Relaxed structures from a DFT study of randomly placed Al atoms on Ti sites in Ti (P63/mmc); 12.0 per 100 lattice sites

They can include metastable forms, forms that only their symmetry keeps from distorting, and reference structures, such as a clean host or a free molecule. Many lattices were held, and may come from another functional. Learned potentials proposed many of the starting structures, and made any amorphous part.

A periodic cell (23 Al and 169 Ti atoms), relaxed in PBEsol with the lattice free:
192
Lattice="11.5742 -0.0322 9.2254 -5.7231 -9.9527 9.18 5.7768 -9.9811 -9.177" pbc="T T T"
Ti 5.86 -11.619 -5.701
Ti 4.419 -9.145 -5.705
Al 7.265 -9.14 -5.689
Ti 2.938 -8.337 -3.48
Ti 4.395 -5.844 -3.475
Ti 3.009 -13.309 -3.413
Ti 5.884 -13.316 -3.426
Ti 10.189 -10.87 -3.438
Ti 4.341 -10.81 -3.397
Ti 7.379 -10.814 -3.438
Ti 5.923 -8.267 -3.418
Al 8.73 -8.348 -3.431
Ti 5.8 -11.585 -1.161
Al 7.286 -9.183 -1.15
Ti 1.433 -9.137 -1.185
Ti 2.894 -6.641 -1.172
Ti 4.31 -4.179 -1.167
Ti 2.903 -16.564 -1.146
Ti 4.413 -14.111 -1.135
Ti 7.31 -14.12 -1.111
Ti 1.526 -14.003 -1.131
Ti 8.727 -11.694 -1.15
Al 11.608 -11.686 -1.077
Ti 2.953 -11.566 -1.13
Ti 10.147 -9.27 -1.141
Al 13.018 -9.214 -1.13
Ti 4.401 -9.106 -1.113
Ti 5.834 -6.659 -1.094
Ti 8.632 -6.706 -1.124
Al 1.456 -4.168 -1.15
Ti 1.48 -15.684 1.137
Al 0.025 -13.251 1.124
Ti 7.307 -10.865 1.149
Ti 1.476 -10.839 1.113
Ti 2.874 -8.38 1.125
Ti 8.777 -8.429 1.096
Ti 14.466 -8.386 1.133
Ti 4.379 -5.896 1.119
Ti 10.155 -5.897 1.133
Ti 1.485 -5.83 1.145
Ti 2.936 -3.372 1.127
Ti 0.079 -18.258 1.19
Ti 2.914 -18.198 1.203
Ti 4.358 -15.755 1.167
Ti 7.284 -15.789 1.173
Al 8.721 -13.306 1.174
Al 11.624 -13.334 1.208
Ti 2.991 -13.224 1.193
Ti 5.811 -13.244 1.197
Ti 10.184 -10.909 1.217
Ti 13.08 -10.928 1.151
Ti 15.964 -10.887 1.236
Al 4.398 -10.769 1.187
Ti 5.924 -8.366 1.175
Ti 0.004 -8.31 1.161
Ti 11.629 -8.34 1.197
Ti 7.267 -5.844 1.218
Ti 0.111 -3.337 1.151
Ti 5.819 -3.327 1.155
Ti 1.493 -0.76 1.185
Ti 4.36 -19.177 3.391
Ti 0.073 -16.588 3.437
Ti 5.755 -16.627 3.405
Ti -1.427 -14.058 3.425
Ti 1.449 -14.018 3.424
Ti 7.25 -14.045 3.422
Ti -0.027 -11.592 3.398
Ti 1.389 -9.151 3.448
Ti 7.335 -9.152 3.431
Ti 13.037 -9.231 3.427
Ti 2.957 -6.693 3.446
Ti 0.043 -6.64 3.447
Ti 1.533 -4.181 3.426
Ti 4.429 -4.241 3.447
Ti -1.335 -4.123 3.446
Ti 2.972 -1.714 3.413
Ti 8.711 -16.691 3.501
Ti 2.874 -16.579 3.477
Ti 4.36 -14.187 3.476
Ti 10.08 -14.113 3.508
Ti 13.125 -14.091 3.471
Al 11.616 -11.701 3.473
Ti 14.529 -11.664 3.526
Ti 5.783 -11.562 3.495
Ti 8.692 -11.633 3.497
Ti 2.866 -11.495 3.463
Ti 10.226 -9.197 3.478
Ti -1.493 -9.101 3.459
Al 4.363 -9.13 3.463
Al 5.781 -6.697 3.484
Ti 8.681 -6.733 3.462
Ti 11.592 -6.689 3.486
Ti 14.456 -6.688 3.465
Ti 10.071 -4.267 3.465
Al 7.223 -4.2 3.493
Ti 5.837 -1.686 3.474
Ti 7.195 -15.774 5.737
Ti -2.863 -13.281 5.744
Ti 0.049 -13.258 5.712
Ti 2.983 -13.276 5.733
Ti -1.457 -10.781 5.739
Al 4.341 -10.803 5.74
Ti -1.406 -5.803 5.728
Ti 1.492 -5.839 5.74
Ti 2.962 -3.378 5.741
Ti 5.826 -18.258 5.756
Al 8.703 -18.306 5.784
Al 4.409 -15.832 5.764
Al 10.116 -15.763 5.79
Ti 1.539 -15.696 5.76
Ti 12.992 -15.747 5.801
Al 5.78 -13.313 5.75
Ti 8.579 -13.326 5.766
Ti 11.624 -13.318 5.777
Ti 10.208 -10.915 5.78
Ti 13.006 -10.9 5.768
Ti 1.436 -10.789 5.768
Ti 7.276 -10.813 5.8
Ti 2.811 -8.372 5.78
Ti 5.849 -8.356 5.787
Ti 8.758 -8.411 5.769
Ti -2.932 -8.254 5.751
Ti -0.027 -8.311 5.759
Ti 11.649 -8.308 5.778
Ti 4.359 -5.89 5.809
Ti 7.19 -5.893 5.773
Ti 10.129 -5.905 5.777
Ti 13.047 -5.824 5.79
Ti 8.694 -3.422 5.775
Ti 11.566 -3.377 5.779
Ti 5.857 -3.319 5.834
Al 7.252 -0.859 5.768
Ti 5.754 -11.654 8.028
Ti -2.903 -11.627 8.036
Ti 0.015 -11.619 8.032
Ti 2.89 -11.649 8.044
Ti 4.321 -9.165 7.985
Ti -1.47 -9.09 8.036
Ti 0.009 -6.602 8.017
Ti 10.17 -19.186 8.127
Ti 5.854 -16.698 8.083
Ti 8.69 -16.631 8.056
Ti 11.584 -16.613 8.095
Ti 4.358 -14.213 8.056
Ti 1.482 -14.124 8.086
Ti 7.228 -14.099 8.096
Ti 10.136 -14.1 8.073
Al 11.597 -11.665 8.066
Ti 8.7 -11.627 8.078
Ti 10.187 -9.183 8.067
Ti -4.326 -9.087 8.061
Ti 1.431 -9.127 8.096
Ti 7.256 -9.115 8.111
Ti 2.912 -6.701 8.055
Al 5.777 -6.66 8.068
Ti 8.657 -6.703 8.074
Ti 11.572 -6.645 8.089
Ti 4.389 -4.158 8.061
Ti 7.262 -4.172 8.06
Ti 10.169 -4.231 8.081
Ti 8.723 -1.74 8.057
Ti 11.594 -1.719 8.083
Ti 10.173 -15.779 10.331
Ti 5.78 -13.294 10.349
Ti -1.341 -10.798 10.284
Ti 4.339 -10.781 10.292
Ti 0.067 -8.255 10.326
Ti 7.289 -15.769 10.374
Ti 2.944 -13.329 10.355
Ti 8.683 -13.276 10.398
Ti 10.133 -10.862 10.372
Ti 1.527 -10.763 10.379
Ti 7.206 -10.805 10.376
Ti 8.696 -8.351 10.402
Al 2.921 -8.291 10.366
Ti 5.763 -8.254 10.391
Ti 10.125 -5.872 10.406
Ti 4.361 -5.817 10.412
Ti 7.22 -5.834 10.359
Ti 8.793 -3.365 10.38
Ti 2.935 -11.704 12.629
Ti 4.328 -9.182 12.605
Ti 7.265 -14.132 12.694
Ti 5.756 -11.652 12.651
Ti 8.642 -11.608 12.69
Ti 1.498 -9.128 12.685
Ti 7.183 -9.101 12.69
Ti 5.839 -6.566 12.667
Ti 8.69 -6.616 12.682
Ti 4.367 -10.807 14.953
Ti 7.218 -10.767 14.955
Ti 5.703 -8.255 14.981

A periodic cell (23 Al and 169 Ti atoms), relaxed in PBEsol with the lattice free:
192
Lattice="-8.6562 9.9567 -4.6105 -2.8764 4.9656 13.7863 11.5607 9.9718 -0.0032" pbc="T T T"
Ti -5.816 11.642 -3.455
Ti -4.363 14.022 -3.499
Ti -4.287 9.11 -3.36
Ti -7.225 9.187 -3.428
Al -2.881 11.616 -3.444
Ti -1.43 14.077 -3.43
Ti -0.018 16.559 -3.443
Ti 2.905 16.643 -3.44
Ti 1.371 19.092 -3.442
Ti -2.747 3.299 -1.181
Ti -2.819 8.208 -1.161
Ti -1.532 10.747 -1.154
Ti 1.476 10.837 -1.193
Ti 4.434 10.779 -1.162
Ti 7.245 10.875 -1.157
Ti -4.332 10.95 -1.166
Ti 5.707 13.243 -1.205
Ti -2.826 13.288 -1.155
Ti 2.904 13.336 -1.158
Ti 0.076 13.374 -1.166
Ti 4.366 15.741 -1.155
Ti 1.472 15.788 -1.189
Ti -0.012 18.196 -1.154
Ti -4.37 5.827 -1.11
Ti -1.462 5.756 -1.131
Ti 1.439 5.914 -1.133
Ti -5.841 8.25 -1.147
Ti -0.025 8.358 -1.142
Ti 2.911 8.354 -1.132
Ti -7.188 10.79 -1.103
Ti -5.846 13.274 -1.113
Al -1.446 15.729 -1.149
Ti 2.883 18.354 -1.143
Ti 0.015 1.683 1.13
Ti 1.489 4.23 1.119
Ti 2.887 6.67 1.147
Al -7.23 9.144 1.148
Ti -4.333 9.147 1.135
Al -1.485 9.122 1.144
Ti 1.401 9.178 1.144
Ti 4.391 9.153 1.149
Ti 7.209 9.169 1.118
Al -2.895 11.626 1.129
Ti -0.019 11.63 1.108
Al 5.788 11.645 1.122
Ti -8.734 11.666 1.065
Ti 2.916 11.655 1.133
Al 8.683 11.671 1.145
Ti -7.22 14.053 1.134
Al -1.421 14.065 1.131
Ti 7.209 14.051 1.103
Ti -2.906 16.463 1.135
Ti 0 16.538 1.131
Ti 2.933 16.637 1.119
Ti -1.378 19.094 1.15
Ti 1.455 19.115 1.121
Ti -1.443 4.143 1.154
Ti -2.906 6.642 1.169
Ti -0.032 6.637 1.183
Ti 5.783 6.597 1.172
Al -5.778 11.6 1.154
Ti -4.371 14.068 1.159
Ti 4.375 14.11 1.165
Ti 1.489 14.152 1.166
Al 5.785 16.596 1.157
Ti 0.039 3.39 3.366
Ti -4.312 5.75 3.406
Ti 4.295 5.774 3.42
Ti 1.39 5.852 3.449
Ti -5.718 8.277 3.44
Ti 2.917 8.339 3.414
Ti -0.049 8.352 3.423
Al -7.249 10.786 3.411
Ti -4.347 10.809 3.437
Ti -1.427 10.763 3.395
Ti 1.511 10.846 3.438
Ti 4.409 10.807 3.417
Ti 7.265 10.839 3.424
Ti 10.048 10.842 3.403
Al -5.768 13.262 3.429
Ti -2.835 13.256 3.425
Ti -1.452 15.716 3.391
Ti -4.387 15.788 3.448
Ti 1.505 15.804 3.447
Ti -2.849 18.221 3.412
Ti 0.078 18.195 3.442
Al 2.934 18.274 3.408
Ti 1.48 20.733 3.389
Al -1.447 5.856 3.458
Ti 5.818 8.242 3.489
Ti -2.931 8.395 3.465
Ti -8.624 13.242 3.491
Ti 0.049 13.323 3.451
Ti 2.919 13.334 3.497
Ti 5.733 13.271 3.466
Ti 8.711 13.312 3.489
Ti 4.413 15.782 3.477
Ti -2.87 6.633 5.741
Al -0.023 6.651 5.734
Ti 2.856 6.672 5.713
Al -1.451 9.106 5.725
Ti 1.462 9.142 5.749
Ti 4.356 9.126 5.727
Al -4.34 9.152 5.739
Ti -2.882 11.54 5.722
Ti 0.014 11.535 5.692
Ti -5.819 11.575 5.689
Ti 2.933 11.636 5.739
Ti 5.859 11.618 5.7
Al 8.687 11.627 5.716
Ti -4.32 14.013 5.712
Ti -1.454 14.031 5.724
Ti -7.163 14.111 5.749
Ti -2.904 16.549 5.727
Ti -0.014 16.533 5.734
Ti 5.899 16.621 5.726
Ti 2.952 16.658 5.73
Ti -4.348 19.081 5.709
Ti -1.412 19.053 5.699
Ti 4.35 19.11 5.693
Ti 0.051 21.56 5.698
Ti -1.357 4.164 5.756
Ti -8.697 11.643 5.805
Ti -10.105 14.133 5.761
Ti 1.494 14.092 5.768
Ti 4.346 14.115 5.793
Ti 7.217 14.089 5.752
Ti -5.835 16.61 5.769
Ti 1.476 19.064 5.757
Ti 1.451 5.773 7.985
Ti -5.711 8.345 8.024
Ti 0.024 8.31 8.017
Ti -2.929 8.358 8.031
Ti -7.269 10.773 8.017
Ti -1.39 10.826 8.001
Ti 4.43 10.812 8
Ti 7.298 10.797 8.022
Ti -5.775 13.202 7.989
Ti 8.741 13.239 8.027
Ti -2.895 13.266 8.037
Ti 0.061 13.263 8.018
Ti -4.365 15.747 8.024
Ti -1.432 15.747 8.021
Ti 1.522 15.777 8.024
Ti 4.367 15.781 8.027
Ti -5.806 18.223 8.021
Ti 0.014 18.236 7.99
Ti -2.87 18.259 7.98
Ti 2.965 18.258 8.021
Ti -1.396 20.743 8.018
Ti 1.437 20.766 8.042
Ti 0.016 23.271 8.033
Ti -1.416 5.774 8.055
Ti 2.897 8.348 8.052
Ti -4.375 10.764 8.061
Ti 1.485 10.813 8.08
Ti -8.654 13.321 8.081
Al 2.923 13.285 8.054
Ti 5.764 13.254 8.066
Ti -7.212 15.716 8.083
Ti 7.281 15.719 8.05
Ti -2.88 6.65 10.346
Ti 0.022 6.621 10.321
Al -4.298 9.116 10.319
Al 1.441 9.135 10.326
Ti -1.429 9.2 10.261
Ti -5.787 11.535 10.332
Ti -2.907 11.599 10.349
Ti 2.946 11.584 10.313
Ti -4.341 14.097 10.336
Ti -1.423 14.082 10.326
Ti 1.484 14.07 10.33
Ti 7.226 14.065 10.318
Ti -2.901 16.602 10.338
Ti 0.08 16.596 10.331
Al 2.95 16.579 10.323
Ti 5.829 16.608 10.338
Ti 1.464 19.048 10.291
Ti -1.384 19.058 10.284
Ti -8.653 11.59 10.375
Ti -0.002 11.614 10.353
Ti 5.825 11.562 10.363
Ti 4.319 14.099 10.362
Ti 4.4 19.064 10.351
Al -1.441 5.825 12.642
Ti -2.833 8.345 12.594
Ti -0.026 8.32 12.58
Ti 1.455 10.743 12.64
Ti 2.89 13.185 12.618
Ti 5.787 13.232 12.623
Ti 4.357 10.75 12.688
Ti 7.216 15.715 12.662

A periodic cell (23 Al and 169 Ti atoms), relaxed in PBEsol with the lattice free:
192
Lattice="1.4326 -2.4643 13.777 -12.9853 -7.4929 -0.0084 7.2027 -12.4737 -4.624" pbc="T T T"
Ti -2.879 -18.317 -3.517
Ti -4.376 -15.832 -3.48
Al -0.046 -13.311 -3.467
Ti 2.793 -13.271 -3.524
Ti 5.768 -13.307 -3.484
Ti -5.869 -18.286 -3.444
Ti -1.448 -15.812 -3.448
Ti 1.371 -15.83 -3.435
Ti 4.244 -10.845 -3.428
Ti 4.228 -14.099 -1.281
Ti -4.327 -19.132 -1.206
Ti -2.97 -16.689 -1.191
Al -5.842 -16.635 -1.177
Ti -4.351 -14.179 -1.185
Ti -1.467 -14.18 -1.155
Ti -7.167 -14.091 -1.18
Al 2.816 -11.687 -1.165
Al 5.707 -11.67 -1.181
Ti -8.655 -11.647 -1.238
Ti -2.863 -11.552 -1.233
Ti -7.225 -9.151 -1.203
Ti -1.327 -9.202 -1.222
Ti 4.329 -9.219 -1.15
Ti 1.556 -9.101 -1.201
Ti -0.001 -6.671 -1.193
Ti 3.001 -6.661 -1.153
Ti -0.007 -16.67 -1.137
Ti 1.374 -14.115 -1.143
Ti -0.077 -11.715 -1.14
Ti -5.7 -11.63 -1.128
Ti -4.334 -9.165 -1.129
Ti -2.885 -6.632 -1.099
Ti 1.432 -4.109 -1.113
Ti -5.822 -18.4 1.063
Ti -4.412 -15.869 1.11
Ti -1.548 -15.833 1.099
Al -5.76 -13.352 1.132
Ti -8.591 -13.264 1.107
Ti -2.967 -13.291 1.119
Al 5.694 -13.313 1.089
Ti 4.248 -10.892 1.149
Ti -10.074 -10.825 1.128
Ti -7.197 -10.829 1.122
Al -4.304 -10.82 1.144
Ti -1.514 -10.796 1.104
Ti 1.438 -10.765 1.12
Ti -11.544 -8.371 1.128
Ti -5.775 -8.376 1.11
Ti 0.057 -8.351 1.057
Ti -8.646 -8.334 1.141
Ti -7.207 -5.859 1.137
Ti -4.296 -5.839 1.142
Ti -1.424 -5.815 1.144
Ti 1.473 -5.794 1.077
Ti -2.92 -3.293 1.066
Ti -2.915 -18.333 1.167
Ti -7.24 -15.816 1.153
Ti 1.441 -15.759 1.154
Ti -0.072 -13.359 1.163
Ti 2.764 -13.278 1.17
Ti -2.803 -8.317 1.166
Ti 2.898 -8.303 1.161
Ti -0.015 -3.318 1.218
Ti -1.47 -19.104 3.425
Ti -5.84 -16.709 3.369
Ti -2.905 -16.662 3.417
Ti -0.025 -16.53 3.379
Ti 2.874 -16.541 3.394
Ti -4.377 -14.207 3.444
Ti -1.521 -14.161 3.42
Ti -7.223 -14.123 3.441
Ti 4.294 -14.083 3.423
Ti 7.144 -14.14 3.415
Ti -5.734 -11.667 3.411
Ti -2.867 -11.662 3.437
Ti 5.743 -11.668 3.368
Ti -0.014 -11.61 3.416
Ti -10.106 -9.132 3.423
Ti -7.219 -9.131 3.444
Ti -4.295 -9.142 3.409
Ti -1.373 -9.113 3.432
Al 1.429 -9.139 3.413
Ti -5.763 -6.672 3.396
Al -2.848 -6.665 3.443
Ti 0.071 -6.675 3.38
Ti 2.89 -6.62 3.397
Ti -4.303 -4.171 3.441
Ti 1.401 -4.113 3.447
Ti -4.352 -19.103 3.469
Al 1.404 -14.098 3.45
Ti -8.685 -11.617 3.452
Ti 2.807 -11.599 3.487
Ti 4.288 -9.184 3.451
Ti -8.665 -6.641 3.45
Ti -1.486 -4.168 3.458
Ti -0.042 -1.588 3.466
Ti -4.333 -20.807 5.722
Ti -5.804 -18.277 5.71
Al -2.898 -18.293 5.731
Ti -0.033 -18.232 5.685
Ti -4.365 -15.886 5.679
Ti -7.239 -15.781 5.747
Ti -1.489 -15.8 5.746
Al 1.416 -15.753 5.694
Ti 4.294 -15.788 5.693
Ti -8.65 -13.322 5.733
Ti -5.783 -13.304 5.714
Ti -2.9 -13.336 5.728
Ti -0.082 -13.306 5.723
Ti 5.791 -13.251 5.68
Ti -10.141 -10.792 5.728
Ti -7.197 -10.784 5.703
Ti -4.31 -10.779 5.689
Ti -1.49 -10.759 5.719
Ti -8.658 -8.323 5.743
Ti -5.779 -8.289 5.74
Al -2.872 -8.265 5.703
Ti 0.034 -8.272 5.738
Ti 2.835 -8.291 5.664
Ti -7.226 -5.823 5.737
Ti -4.346 -5.822 5.709
Ti 1.461 -5.796 5.7
Ti -2.848 -3.303 5.707
Al -0.023 -3.321 5.724
Ti 2.844 -13.295 5.751
Ti 1.402 -10.762 5.768
Ti 4.303 -10.826 5.754
Ti -11.548 -8.336 5.775
Ti -1.365 -5.822 5.758
Ti -4.343 -19.096 8.021
Ti -1.465 -19.06 8.003
Ti 0.069 -16.652 7.991
Ti -5.804 -16.556 8.014
Ti -2.911 -16.614 8.011
Ti 2.818 -16.592 8.024
Ti -4.267 -14.153 8.008
Ti 1.428 -14.18 7.966
Al -7.195 -14.11 8.014
Al -1.416 -14.134 8.022
Ti 7.164 -14.109 8.032
Ti 4.33 -14.031 8.034
Ti -8.625 -11.652 8.007
Ti -5.764 -11.627 8.003
Ti -2.86 -11.638 8.012
Ti -0.022 -11.65 8.025
Al 2.832 -11.629 8.034
Ti 5.746 -11.622 8.017
Ti -10.075 -9.153 8.045
Ti -7.201 -9.118 8.041
Ti -4.295 -9.065 7.992
Ti -1.459 -9.1 7.991
Ti 1.479 -9.149 8.024
Ti 4.303 -9.036 8.016
Ti -5.803 -6.606 8.021
Ti -2.884 -6.569 7.964
Ti 2.877 -6.63 8.004
Al -1.438 -4.131 8.028
Ti 1.431 -4.143 8
Ti 0.041 -6.615 8.086
Ti -5.815 -18.224 10.282
Al -7.206 -15.757 10.294
Ti -1.443 -15.784 10.328
Ti -4.309 -15.743 10.346
Ti -8.631 -13.318 10.306
Ti -5.718 -13.328 10.292
Al 0.027 -13.3 10.278
Ti 2.847 -13.26 10.344
Ti -2.802 -13.218 10.32
Ti -10.093 -10.816 10.323
Ti -7.212 -10.782 10.312
Ti -4.3 -10.763 10.29
Al 1.483 -10.771 10.298
Ti 4.317 -10.702 10.261
Ti -8.692 -8.278 10.346
Ti -5.779 -8.29 10.314
Ti -0.019 -8.294 10.324
Ti -2.859 -8.214 10.292
Ti -4.421 -5.76 10.315
Al -1.472 -5.752 10.334
Ti 1.494 -5.784 10.339
Ti 0.024 -3.382 10.284
Ti -1.432 -10.739 10.366
Ti 2.9 -8.237 10.357
Ti -8.661 -11.615 12.61
Ti -7.228 -9.14 12.619
Ti -4.319 -9.123 12.588
Ti -5.816 -6.681 12.634
Ti -0.014 -6.573 12.635
Ti -2.948 -6.541 12.617
Al -1.478 -4.102 12.583
Ti 1.42 -4.135 12.642
Ti -10.15 -9.136 12.668

A periodic cell (192 Ti atoms), relaxed in PBEsol with the lattice free:
192
Lattice="11.6158 0.001 9.2346 -5.7952 -10.0218 9.2174 5.7816 -10.0002 -9.2022" pbc="T T T"
Ti 5.786 -11.665 -5.744
Ti 4.337 -9.164 -5.748
Ti 7.238 -9.162 -5.744
Ti 2.886 -13.349 -3.443
Ti 5.787 -13.347 -3.439
Ti 4.338 -10.845 -3.443
Ti 7.239 -10.843 -3.438
Ti 10.139 -10.841 -3.434
Ti 2.889 -8.343 -3.446
Ti 5.79 -8.342 -3.443
Ti 8.691 -8.34 -3.438
Ti 4.341 -5.84 -3.446
Ti 2.889 -16.676 -1.136
Ti 1.44 -14.174 -1.139
Ti 4.341 -14.173 -1.135
Ti 7.241 -14.171 -1.131
Ti 2.892 -11.671 -1.139
Ti 5.792 -11.669 -1.135
Ti 8.693 -11.667 -1.131
Ti 11.594 -11.665 -1.127
Ti 1.443 -9.169 -1.143
Ti 4.344 -9.167 -1.139
Ti 7.244 -9.165 -1.135
Ti 10.145 -9.163 -1.131
Ti 13.046 -9.161 -1.127
Ti 2.895 -6.665 -1.143
Ti 5.796 -6.664 -1.139
Ti 8.697 -6.662 -1.135
Ti 1.447 -4.164 -1.147
Ti 4.347 -4.162 -1.143
Ti -0.012 -18.36 1.166
Ti 2.889 -18.358 1.17
Ti 1.441 -15.856 1.166
Ti 4.341 -15.854 1.17
Ti 7.242 -15.853 1.174
Ti -0.008 -13.354 1.162
Ti 2.892 -13.352 1.166
Ti 5.793 -13.351 1.17
Ti 8.694 -13.349 1.175
Ti 11.594 -13.346 1.179
Ti 1.443 -10.851 1.163
Ti 4.344 -10.849 1.167
Ti 7.245 -10.847 1.17
Ti 10.146 -10.845 1.175
Ti 13.046 -10.843 1.179
Ti 15.947 -10.841 1.183
Ti -0.005 -8.349 1.159
Ti 2.896 -8.347 1.163
Ti 5.796 -8.345 1.167
Ti 8.697 -8.343 1.171
Ti 11.598 -8.341 1.175
Ti 14.498 -8.339 1.179
Ti 1.447 -5.845 1.159
Ti 4.348 -5.843 1.163
Ti 7.248 -5.842 1.167
Ti 10.149 -5.84 1.171
Ti -0.001 -3.343 1.155
Ti 2.899 -3.341 1.159
Ti 5.8 -3.34 1.163
Ti 1.451 -0.84 1.155
Ti 4.344 -19.182 3.477
Ti -0.006 -16.682 3.469
Ti 2.895 -16.68 3.474
Ti 5.796 -16.678 3.478
Ti 8.697 -16.676 3.482
Ti -1.454 -14.18 3.466
Ti 1.446 -14.178 3.47
Ti 4.347 -14.177 3.474
Ti 7.248 -14.175 3.478
Ti 10.149 -14.172 3.482
Ti 13.049 -14.17 3.486
Ti -0.002 -11.676 3.466
Ti 2.898 -11.675 3.47
Ti 5.799 -11.673 3.474
Ti 8.7 -11.671 3.478
Ti 11.6 -11.668 3.482
Ti 14.501 -11.666 3.486
Ti -1.451 -9.175 3.462
Ti 1.45 -9.173 3.466
Ti 4.351 -9.171 3.47
Ti 7.251 -9.169 3.474
Ti 10.152 -9.167 3.478
Ti 13.053 -9.165 3.482
Ti 0.001 -6.671 3.462
Ti 2.902 -6.669 3.466
Ti 5.802 -6.667 3.47
Ti 8.703 -6.665 3.474
Ti 11.604 -6.663 3.478
Ti 14.505 -6.661 3.482
Ti -1.447 -4.169 3.458
Ti 1.453 -4.167 3.462
Ti 4.354 -4.165 3.466
Ti 7.255 -4.163 3.47
Ti 10.156 -4.161 3.474
Ti 2.905 -1.664 3.462
Ti 5.806 -1.662 3.466
Ti 5.796 -18.36 5.783
Ti 8.697 -18.358 5.787
Ti 1.447 -15.86 5.775
Ti 4.348 -15.858 5.78
Ti 7.248 -15.856 5.784
Ti 10.149 -15.854 5.788
Ti 13.05 -15.852 5.792
Ti -2.903 -13.36 5.767
Ti -0.002 -13.358 5.771
Ti 2.899 -13.356 5.775
Ti 5.799 -13.354 5.78
Ti 8.7 -13.352 5.783
Ti 11.601 -13.35 5.788
Ti -1.45 -10.856 5.767
Ti 1.45 -10.854 5.771
Ti 4.351 -10.852 5.775
Ti 7.251 -10.85 5.779
Ti 10.152 -10.848 5.784
Ti 13.053 -10.846 5.788
Ti -2.899 -8.354 5.763
Ti 0.002 -8.352 5.767
Ti 2.902 -8.351 5.771
Ti 5.803 -8.349 5.776
Ti 8.703 -8.346 5.78
Ti 11.604 -8.345 5.784
Ti -1.447 -5.851 5.763
Ti 1.454 -5.849 5.768
Ti 4.354 -5.847 5.772
Ti 7.255 -5.845 5.776
Ti 10.156 -5.843 5.78
Ti 13.056 -5.841 5.784
Ti 2.906 -3.345 5.768
Ti 5.806 -3.343 5.772
Ti 8.707 -3.341 5.776
Ti 11.608 -3.339 5.78
Ti 7.259 -0.84 5.772
Ti 10.152 -19.181 8.095
Ti 5.802 -16.681 8.087
Ti 8.703 -16.68 8.091
Ti 11.604 -16.677 8.095
Ti 1.453 -14.182 8.079
Ti 4.354 -14.18 8.083
Ti 7.254 -14.178 8.087
Ti 10.155 -14.175 8.091
Ti -2.896 -11.682 8.071
Ti 0.004 -11.68 8.075
Ti 2.905 -11.678 8.079
Ti 5.806 -11.676 8.083
Ti 8.706 -11.674 8.087
Ti 11.607 -11.672 8.091
Ti -4.345 -9.18 8.067
Ti -1.444 -9.178 8.071
Ti 1.457 -9.176 8.075
Ti 4.357 -9.174 8.079
Ti 7.258 -9.172 8.083
Ti 10.158 -9.17 8.087
Ti 0.008 -6.674 8.071
Ti 2.908 -6.673 8.075
Ti 5.809 -6.67 8.079
Ti 8.71 -6.668 8.083
Ti 11.61 -6.666 8.087
Ti 4.361 -4.169 8.075
Ti 7.261 -4.167 8.079
Ti 10.162 -4.164 8.083
Ti 8.713 -1.663 8.079
Ti 11.614 -1.661 8.084
Ti 7.255 -15.859 10.392
Ti 10.155 -15.857 10.397
Ti 2.905 -13.36 10.384
Ti 5.806 -13.358 10.388
Ti 8.707 -13.355 10.393
Ti -1.444 -10.86 10.376
Ti 1.457 -10.858 10.38
Ti 4.358 -10.856 10.384
Ti 7.258 -10.854 10.389
Ti 10.159 -10.852 10.393
Ti 0.009 -8.356 10.376
Ti 2.909 -8.354 10.381
Ti 5.809 -8.352 10.385
Ti 8.71 -8.35 10.389
Ti 4.361 -5.85 10.381
Ti 7.261 -5.848 10.385
Ti 10.162 -5.846 10.389
Ti 8.713 -3.345 10.385
Ti 7.261 -14.181 12.696
Ti 2.912 -11.682 12.688
Ti 5.812 -11.679 12.692
Ti 8.713 -11.677 12.696
Ti 1.463 -9.18 12.684
Ti 4.364 -9.178 12.688
Ti 7.264 -9.176 12.692
Ti 5.816 -6.674 12.688
Ti 8.716 -6.672 12.692
Ti 4.364 -10.859 14.994
Ti 7.265 -10.857 14.998
Ti 5.816 -8.355 14.994
